Relaxed structures from a DFT study of the etch step *MoO2 + *O → MoO3(g) (the Mo is an adatom, and takes O from the terrace) on Mo(110) with 8.0 O per nm² on its terrace

They can include metastable forms and reference structures, such as a clean host or a free molecule. Learned potentials proposed many of the starting structures, and made any amorphous part.

A slab (Mo65O11), relaxed in r2SCAN+rVV10 with the first 32 atoms held:
76
Lattice="10.8912 0 0 -3.6304 10.2683 0 0 0 20" pbc="T T F"
Mo 0.908 1.284 6
Mo 3.63 1.284 6
Mo 6.353 1.284 6
Mo 9.076 1.284 6
Mo 0 3.851 6
Mo 2.723 3.851 6
Mo 5.446 3.851 6
Mo 8.168 3.851 6
Mo -0.908 6.418 6
Mo 1.815 6.418 6
Mo 4.538 6.418 6
Mo 7.261 6.418 6
Mo -1.815 8.985 6
Mo 0.908 8.985 6
Mo 3.63 8.985 6
Mo 6.353 8.985 6
Mo 0 0 8.223
Mo 2.723 0 8.223
Mo 5.446 0 8.223
Mo 8.168 0 8.223
Mo -0.908 2.567 8.223
Mo 1.815 2.567 8.223
Mo 4.538 2.567 8.223
Mo 7.261 2.567 8.223
Mo -1.815 5.134 8.223
Mo 0.908 5.134 8.223
Mo 3.63 5.134 8.223
Mo 6.353 5.134 8.223
Mo -2.723 7.701 8.223
Mo 0 7.701 8.223
Mo 2.723 7.701 8.223
Mo 5.446 7.701 8.223
Mo 0.895 1.307 10.437
Mo 3.605 1.343 10.386
Mo 6.356 1.281 10.437
Mo 5.449 3.861 10.437
Mo 4.532 6.414 10.425
Mo 7.304 6.392 10.446
Mo 9.071 1.241 10.466
Mo 8.187 3.798 10.469
Mo -0.015 3.858 10.47
Mo 2.695 3.917 10.469
Mo -0.917 6.428 10.462
Mo 1.795 6.467 10.464
Mo 6.343 8.943 10.495
Mo -1.849 8.998 10.509
Mo 0.899 9.039 10.455
Mo 3.62 8.985 10.456
Mo 5.375 0.113 12.619
Mo 2.607 0.345 12.574
Mo 4.485 2.557 12.591
Mo 6.355 5.117 12.579
Mo 5.42 7.61 12.621
Mo -0.778 2.207 12.663
Mo 1.747 2.906 12.703
Mo 9.104 4.793 12.717
Mo 3.571 5.163 12.73
Mo 0.771 5.464 12.682
Mo 2.719 7.747 12.717
Mo -0.037 8.042 12.667
Mo 7.238 2.525 12.766
Mo -2.556 7.339 12.818
Mo 7.35 9.897 12.773
Mo 4.509 10.257 12.771
O 0.954 1.226 13.665
O -0.01 3.834 13.714
O -0.966 6.427 13.712
O -1.567 9.023 13.71
O 6.878 8.258 13.826
O 8.599 1.553 13.905
O 2.282 6.139 13.907
O 4.174 8.637 13.865
O 1.394 8.849 13.858
O 3.354 3.54 14.075
O 7.47 4.149 14.083
Mo 5.405 3.849 14.395

A slab (Mo65O11), relaxed in r2SCAN+rVV10 with the first 32 atoms held:
76
Lattice="10.8912 0 0 -3.6304 10.2683 0 0 0 20" pbc="T T F"
Mo 0.908 1.284 6
Mo 3.63 1.284 6
Mo 6.353 1.284 6
Mo 9.076 1.284 6
Mo 0 3.851 6
Mo 2.723 3.851 6
Mo 5.446 3.851 6
Mo 8.168 3.851 6
Mo -0.908 6.418 6
Mo 1.815 6.418 6
Mo 4.538 6.418 6
Mo 7.261 6.418 6
Mo -1.815 8.985 6
Mo 0.908 8.985 6
Mo 3.63 8.985 6
Mo 6.353 8.985 6
Mo 0 0 8.223
Mo 2.723 0 8.223
Mo 5.446 0 8.223
Mo 8.168 0 8.223
Mo -0.908 2.567 8.223
Mo 1.815 2.567 8.223
Mo 4.538 2.567 8.223
Mo 7.261 2.567 8.223
Mo -1.815 5.134 8.223
Mo 0.908 5.134 8.223
Mo 3.63 5.134 8.223
Mo 6.353 5.134 8.223
Mo -2.723 7.701 8.223
Mo 0 7.701 8.223
Mo 2.723 7.701 8.223
Mo 5.446 7.701 8.223
Mo 3.614 1.216 10.367
Mo 9.064 1.296 10.434
Mo 2.722 3.816 10.448
Mo 5.487 3.861 10.417
Mo 4.57 6.44 10.444
Mo 7.296 6.415 10.426
Mo 6.363 8.98 10.433
Mo 0.88 1.27 10.476
Mo 6.401 1.283 10.466
Mo 0.008 3.828 10.501
Mo 8.158 3.858 10.47
Mo -0.898 6.403 10.486
Mo 1.819 6.4 10.474
Mo -1.806 8.972 10.472
Mo 0.932 8.966 10.487
Mo 3.621 9.007 10.479
Mo 4.536 2.391 12.419
Mo 5.498 7.696 12.538
Mo 3.69 5.09 12.591
Mo -1.712 5.188 12.646
Mo -0.878 10.218 12.613
Mo -0.009 0.1 12.653
Mo 9.958 2.634 12.688
Mo 6.368 5.11 12.725
Mo 0.061 7.614 12.702
Mo 8.141 7.747 12.732
Mo 4.593 10.245 12.66
Mo 1.934 2.522 12.764
Mo 7.304 2.564 12.813
Mo 1.013 5.109 12.782
Mo 2.798 7.606 12.771
Mo 1.785 10.226 12.822
O 0.463 1.694 13.849
O 6.721 6.775 13.844
O 4.175 8.593 13.818
O -2.315 9.423 13.816
O 6.853 0.863 13.878
O -0.462 4.21 13.873
O 1.418 6.73 13.931
O -1.413 6.782 13.875
O 0.407 9.302 13.872
O 2.455 4.129 13.995
Mo 4.699 3.707 14.348
O 6.653 3.726 14.379

A slab (Mo65O11), relaxed in r2SCAN+rVV10 with the first 32 atoms held:
76
Lattice="10.8912 0 0 -3.6304 10.2683 0 0 0 20" pbc="T T F"
Mo 0.908 1.284 6
Mo 3.63 1.284 6
Mo 6.353 1.284 6
Mo 9.076 1.284 6
Mo 0 3.851 6
Mo 2.723 3.851 6
Mo 5.446 3.851 6
Mo 8.168 3.851 6
Mo -0.908 6.418 6
Mo 1.815 6.418 6
Mo 4.538 6.418 6
Mo 7.261 6.418 6
Mo -1.815 8.985 6
Mo 0.908 8.985 6
Mo 3.63 8.985 6
Mo 6.353 8.985 6
Mo 0 0 8.223
Mo 2.723 0 8.223
Mo 5.446 0 8.223
Mo 8.168 0 8.223
Mo -0.908 2.567 8.223
Mo 1.815 2.567 8.223
Mo 4.538 2.567 8.223
Mo 7.261 2.567 8.223
Mo -1.815 5.134 8.223
Mo 0.908 5.134 8.223
Mo 3.63 5.134 8.223
Mo 6.353 5.134 8.223
Mo -2.723 7.701 8.223
Mo 0 7.701 8.223
Mo 2.723 7.701 8.223
Mo 5.446 7.701 8.223
Mo 3.582 1.313 10.447
Mo -0.04 3.801 10.364
Mo 2.685 3.851 10.433
Mo -0.931 6.444 10.433
Mo 1.814 6.446 10.404
Mo 4.533 6.46 10.421
Mo 0.907 1.27 10.47
Mo 6.316 1.297 10.476
Mo 9.058 1.286 10.473
Mo 5.407 3.871 10.481
Mo 8.133 3.869 10.481
Mo 7.26 6.433 10.469
Mo -1.808 8.992 10.488
Mo 0.902 8.978 10.491
Mo 3.62 9.014 10.464
Mo 6.359 8.993 10.484
Mo 0.71 5.045 12.426
Mo 5.362 0.222 12.616
Mo 9.883 2.545 12.623
Mo 3.543 5.298 12.582
Mo 5.444 7.801 12.649
Mo 10.85 0.03 12.71
Mo 8.115 0.08 12.717
Mo 7.125 2.633 12.709
Mo 4.425 2.717 12.723
Mo 8.992 5.074 12.675
Mo 6.244 5.256 12.74
Mo 0.08 7.676 12.728
Mo 2.753 7.775 12.732
Mo -0.891 10.256 12.707
Mo 1.765 2.581 12.785
Mo -2.667 7.663 12.762
O 8.601 3.481 13.847
O 1.411 0.957 13.888
O 6.732 0.988 13.873
O 9.544 0.991 13.877
O 5.805 3.616 13.881
O 7.693 6.052 13.896
O -1.239 8.636 13.883
O 6.838 8.62 13.859
O 4.111 8.711 13.875
O 3.067 3.689 13.986
Mo 1.897 5.592 14.359
O 1.404 7.46 14.361

A slab (Mo65O11), relaxed in r2SCAN+rVV10 with the first 32 atoms held:
76
Lattice="10.8912 0 0 -3.6304 10.2683 0 0 0 22.5" pbc="T T F"
Mo 0.908 1.284 6
Mo 3.63 1.284 6
Mo 6.353 1.284 6
Mo 9.076 1.284 6
Mo 0 3.851 6
Mo 2.723 3.851 6
Mo 5.446 3.851 6
Mo 8.168 3.851 6
Mo -0.908 6.418 6
Mo 1.815 6.418 6
Mo 4.538 6.418 6
Mo 7.261 6.418 6
Mo -1.815 8.985 6
Mo 0.908 8.985 6
Mo 3.63 8.985 6
Mo 6.353 8.985 6
Mo 0 0 8.223
Mo 2.723 0 8.223
Mo 5.446 0 8.223
Mo 8.168 0 8.223
Mo -0.908 2.567 8.223
Mo 1.815 2.567 8.223
Mo 4.538 2.567 8.223
Mo 7.261 2.567 8.223
Mo -1.815 5.134 8.223
Mo 0.908 5.134 8.223
Mo 3.63 5.134 8.223
Mo 6.353 5.134 8.223
Mo -2.723 7.701 8.223
Mo 0 7.701 8.223
Mo 2.723 7.701 8.223
Mo 5.446 7.701 8.223
Mo 3.615 1.216 10.367
Mo 9.065 1.295 10.433
Mo 2.722 3.816 10.447
Mo 5.487 3.861 10.417
Mo 4.57 6.44 10.444
Mo 7.296 6.415 10.426
Mo 6.364 8.979 10.433
Mo 0.88 1.269 10.476
Mo 6.401 1.283 10.466
Mo 0.008 3.827 10.501
Mo 8.158 3.857 10.47
Mo -0.898 6.403 10.486
Mo 1.82 6.4 10.473
Mo -1.805 8.971 10.472
Mo 0.932 8.967 10.487
Mo 3.622 9.007 10.479
Mo 4.535 2.391 12.419
Mo 5.499 7.696 12.538
Mo 3.691 5.09 12.591
Mo -1.712 5.187 12.646
Mo -0.878 10.218 12.613
Mo -0.009 0.1 12.653
Mo 9.958 2.633 12.688
Mo 6.368 5.11 12.725
Mo 0.062 7.614 12.702
Mo 8.142 7.746 12.731
Mo 4.594 10.245 12.661
Mo 1.934 2.522 12.764
Mo 7.305 2.562 12.812
Mo 1.014 5.109 12.781
Mo 2.799 7.607 12.77
Mo 1.786 10.227 12.824
O 0.464 1.693 13.849
O 6.722 6.775 13.844
O 4.176 8.593 13.819
O -2.314 9.422 13.816
O 6.855 0.863 13.879
O -0.461 4.209 13.872
O 1.419 6.73 13.931
O -1.412 6.782 13.875
O 0.408 9.302 13.872
O 2.457 4.128 13.994
Mo 4.703 3.708 14.348
O 6.657 3.727 14.378

A slab (Mo64O8), relaxed in r2SCAN+rVV10 with the first 32 atoms held:
72
Lattice="10.8912 0 0 -3.6304 10.2683 0 0 0 22.5" pbc="T T F"
Mo 0.908 1.284 6
Mo 3.63 1.284 6
Mo 6.353 1.284 6
Mo 9.076 1.284 6
Mo 0 3.851 6
Mo 2.723 3.851 6
Mo 5.446 3.851 6
Mo 8.168 3.851 6
Mo -0.908 6.418 6
Mo 1.815 6.418 6
Mo 4.538 6.418 6
Mo 7.261 6.418 6
Mo -1.815 8.985 6
Mo 0.908 8.985 6
Mo 3.63 8.985 6
Mo 6.353 8.985 6
Mo 0 0 8.223
Mo 2.723 0 8.223
Mo 5.446 0 8.223
Mo 8.168 0 8.223
Mo -0.908 2.567 8.223
Mo 1.815 2.567 8.223
Mo 4.538 2.567 8.223
Mo 7.261 2.567 8.223
Mo -1.815 5.134 8.223
Mo 0.908 5.134 8.223
Mo 3.63 5.134 8.223
Mo 6.353 5.134 8.223
Mo -2.723 7.701 8.223
Mo 0 7.701 8.223
Mo 2.723 7.701 8.223
Mo 5.446 7.701 8.223
Mo 6.388 1.292 10.446
Mo 9.066 1.291 10.419
Mo 2.74 3.832 10.443
Mo 8.175 3.856 10.407
Mo 7.271 6.403 10.415
Mo 6.349 8.979 10.431
Mo 0.891 1.277 10.476
Mo 3.657 1.266 10.457
Mo -0.004 3.837 10.477
Mo 5.462 3.847 10.457
Mo -0.904 6.4 10.492
Mo 1.818 6.408 10.463
Mo 4.534 6.432 10.469
Mo -1.819 8.972 10.488
Mo 0.927 8.975 10.483
Mo 3.631 8.999 10.484
Mo 4.476 2.547 12.576
Mo 7.298 2.557 12.63
Mo 3.713 5.05 12.574
Mo 6.397 5.123 12.561
Mo 5.534 7.665 12.579
Mo 10.838 0.095 12.663
Mo 1.891 2.485 12.659
Mo 9.918 2.656 12.67
Mo 1.027 5.051 12.688
Mo 9.03 5.214 12.675
Mo 0.078 7.641 12.697
Mo -2.741 7.792 12.68
Mo -0.885 10.222 12.661
Mo 4.574 10.259 12.651
Mo 2.809 7.578 12.781
Mo 1.741 10.207 12.751
O 6.74 0.994 13.786
O 0.452 1.738 13.814
O -0.46 4.262 13.81
O -1.432 6.819 13.845
O 4.204 8.588 13.801
O -2.352 9.434 13.836
O 1.433 6.659 13.879
O 0.407 9.303 13.894

A slab (Mo65O11), relaxed in r2SCAN+rVV10 with the first 32 atoms held:
76
Lattice="10.8912 0 0 -3.6304 10.2683 0 0 0 22.5" pbc="T T F"
Mo 0.908 1.284 6
Mo 3.63 1.284 6
Mo 6.353 1.284 6
Mo 9.076 1.284 6
Mo 0 3.851 6
Mo 2.723 3.851 6
Mo 5.446 3.851 6
Mo 8.168 3.851 6
Mo -0.908 6.418 6
Mo 1.815 6.418 6
Mo 4.538 6.418 6
Mo 7.261 6.418 6
Mo -1.815 8.985 6
Mo 0.908 8.985 6
Mo 3.63 8.985 6
Mo 6.353 8.985 6
Mo 0 0 8.223
Mo 2.723 0 8.223
Mo 5.446 0 8.223
Mo 8.168 0 8.223
Mo -0.908 2.567 8.223
Mo 1.815 2.567 8.223
Mo 4.538 2.567 8.223
Mo 7.261 2.567 8.223
Mo -1.815 5.134 8.223
Mo 0.908 5.134 8.223
Mo 3.63 5.134 8.223
Mo 6.353 5.134 8.223
Mo -2.723 7.701 8.223
Mo 0 7.701 8.223
Mo 2.723 7.701 8.223
Mo 5.446 7.701 8.223
Mo 6.348 1.302 10.448
Mo 2.725 3.844 10.448
Mo 5.452 3.846 10.441
Mo 8.149 3.85 10.448
Mo -0.001 3.872 10.414
Mo 4.545 6.418 10.449
Mo 3.61 8.979 10.414
Mo 0.88 1.315 10.474
Mo 3.599 1.272 10.462
Mo 9.055 1.299 10.47
Mo -0.917 6.438 10.473
Mo 1.812 6.42 10.478
Mo 7.262 6.452 10.462
Mo -1.86 9.017 10.452
Mo 0.886 8.987 10.473
Mo 6.315 9.001 10.475
Mo 8.032 0.013 12.601
Mo 4.496 2.447 12.626
Mo 9.927 2.692 12.602
Mo 6.454 5.214 12.626
Mo 2.591 0.055 12.653
Mo 1.698 2.746 12.721
Mo 3.651 5.119 12.708
Mo -1.768 5.186 12.661
Mo 0.916 5.178 12.658
Mo 2.684 7.679 12.658
Mo -0.17 7.822 12.734
Mo 5.237 7.751 12.721
Mo 8.073 7.808 12.653
Mo 1.783 10.207 12.66
Mo 10.836 0.04 12.809
Mo 7.18 2.624 12.842
O 9.013 1.329 13.74
O 4.06 0.851 13.818
O -0.418 6.14 13.84
O 2.303 6.073 13.844
O 7.812 6.157 13.819
O 1.333 8.616 13.84
O 1.299 1.058 13.867
O 6.696 8.693 13.866
O 3.349 3.473 14.066
O 5.103 5.952 14.066
Mo 5.275 3.971 14.563
O 6.73 2.943 14.835

A slab (Mo65O11), relaxed in r2SCAN+rVV10 with the first 32 atoms held:
76
Lattice="10.8912 0 0 -3.6304 10.2683 0 0 0 22.5" pbc="T T F"
Mo 0.908 1.284 6
Mo 3.63 1.284 6
Mo 6.353 1.284 6
Mo 9.076 1.284 6
Mo 0 3.851 6
Mo 2.723 3.851 6
Mo 5.446 3.851 6
Mo 8.168 3.851 6
Mo -0.908 6.418 6
Mo 1.815 6.418 6
Mo 4.538 6.418 6
Mo 7.261 6.418 6
Mo -1.815 8.985 6
Mo 0.908 8.985 6
Mo 3.63 8.985 6
Mo 6.353 8.985 6
Mo 0 0 8.223
Mo 2.723 0 8.223
Mo 5.446 0 8.223
Mo 8.168 0 8.223
Mo -0.908 2.567 8.223
Mo 1.815 2.567 8.223
Mo 4.538 2.567 8.223
Mo 7.261 2.567 8.223
Mo -1.815 5.134 8.223
Mo 0.908 5.134 8.223
Mo 3.63 5.134 8.223
Mo 6.353 5.134 8.223
Mo -2.723 7.701 8.223
Mo 0 7.701 8.223
Mo 2.723 7.701 8.223
Mo 5.446 7.701 8.223
Mo 0.912 1.279 10.428
Mo 3.637 1.285 10.405
Mo 6.345 1.297 10.434
Mo -0.939 6.42 10.435
Mo 4.529 6.426 10.443
Mo 9.051 1.293 10.46
Mo -0.013 3.841 10.466
Mo 8.153 3.849 10.482
Mo 2.694 3.85 10.47
Mo 5.443 3.866 10.451
Mo 1.788 6.434 10.474
Mo 7.265 6.445 10.463
Mo -1.815 9.022 10.463
Mo 0.885 9.003 10.458
Mo 3.613 9.008 10.458
Mo 6.372 8.983 10.505
Mo 4.541 2.57 12.538
Mo 2.657 0.075 12.627
Mo 1.877 2.563 12.648
Mo -0.076 7.677 12.64
Mo 4.521 10.263 12.58
Mo 10.832 0.026 12.679
Mo 5.419 0.091 12.701
Mo -0.83 2.573 12.655
Mo 0.792 5.204 12.701
Mo 3.568 5.213 12.674
Mo 6.315 5.175 12.651
Mo 9.041 5.16 12.657
Mo -2.696 7.637 12.748
Mo 2.673 7.707 12.665
Mo 5.238 7.72 12.716
Mo 7.241 2.613 12.805
O 0.561 3.531 13.822
O 8.74 3.508 13.837
O 1.194 8.697 13.785
O -2.241 9.32 13.806
O 5.828 9.315 13.827
O 6.895 0.889 13.855
O 2.226 6.127 13.86
O 7.733 6.097 13.878
O 3.37 3.432 14.016
O 5.062 5.882 14.133
Mo 5.13 3.992 14.777
O 6.06 3.321 16.002

A slab (Mo65O11), relaxed in r2SCAN+rVV10 with the first 32 atoms held:
76
Lattice="10.8912 0 0 -3.6304 10.2683 0 0 0 22.5" pbc="T T F"
Mo 0.908 1.284 6
Mo 3.63 1.284 6
Mo 6.353 1.284 6
Mo 9.076 1.284 6
Mo 0 3.851 6
Mo 2.723 3.851 6
Mo 5.446 3.851 6
Mo 8.168 3.851 6
Mo -0.908 6.418 6
Mo 1.815 6.418 6
Mo 4.538 6.418 6
Mo 7.261 6.418 6
Mo -1.815 8.985 6
Mo 0.908 8.985 6
Mo 3.63 8.985 6
Mo 6.353 8.985 6
Mo 0 0 8.223
Mo 2.723 0 8.223
Mo 5.446 0 8.223
Mo 8.168 0 8.223
Mo -0.908 2.567 8.223
Mo 1.815 2.567 8.223
Mo 4.538 2.567 8.223
Mo 7.261 2.567 8.223
Mo -1.815 5.134 8.223
Mo 0.908 5.134 8.223
Mo 3.63 5.134 8.223
Mo 6.353 5.134 8.223
Mo -2.723 7.701 8.223
Mo 0 7.701 8.223
Mo 2.723 7.701 8.223
Mo 5.446 7.701 8.223
Mo 0.876 1.293 10.413
Mo 3.601 1.323 10.428
Mo 8.169 3.825 10.438
Mo 2.699 3.887 10.424
Mo 5.437 3.859 10.444
Mo 4.542 6.427 10.425
Mo 3.602 8.994 10.45
Mo 6.35 8.953 10.408
Mo 6.354 1.292 10.455
Mo 9.075 1.288 10.488
Mo -0.025 3.86 10.493
Mo -0.943 6.449 10.464
Mo 1.791 6.444 10.499
Mo 7.285 6.431 10.479
Mo -1.836 9.005 10.516
Mo 0.899 9.043 10.457
Mo 2.549 0.185 12.62
Mo 4.516 2.581 12.563
Mo 6.348 5.082 12.552
Mo 0.795 5.33 12.647
Mo 7.033 10.044 12.622
Mo 4.501 10.185 12.55
Mo 5.383 0.112 12.736
Mo -0.677 2.327 12.746
Mo 7.17 2.541 12.736
Mo 1.886 2.813 12.659
Mo 8.956 4.882 12.681
Mo 3.566 5.198 12.686
Mo 5.399 7.631 12.674
Mo 2.714 7.74 12.672
Mo 0.022 8.027 12.668
Mo -2.463 7.405 12.934
O 0.915 1.252 13.641
O -0.83 6.314 13.679
O 8.824 3.206 13.813
O 6.922 8.393 13.781
O 6.954 0.807 13.852
O 2.239 6.132 13.852
O 1.487 8.749 13.899
O -1.308 8.902 13.872
O 3.386 3.494 14.091
O 5.152 5.912 14.056
Mo 5.211 4.02 14.743
O 6.186 3.344 15.935
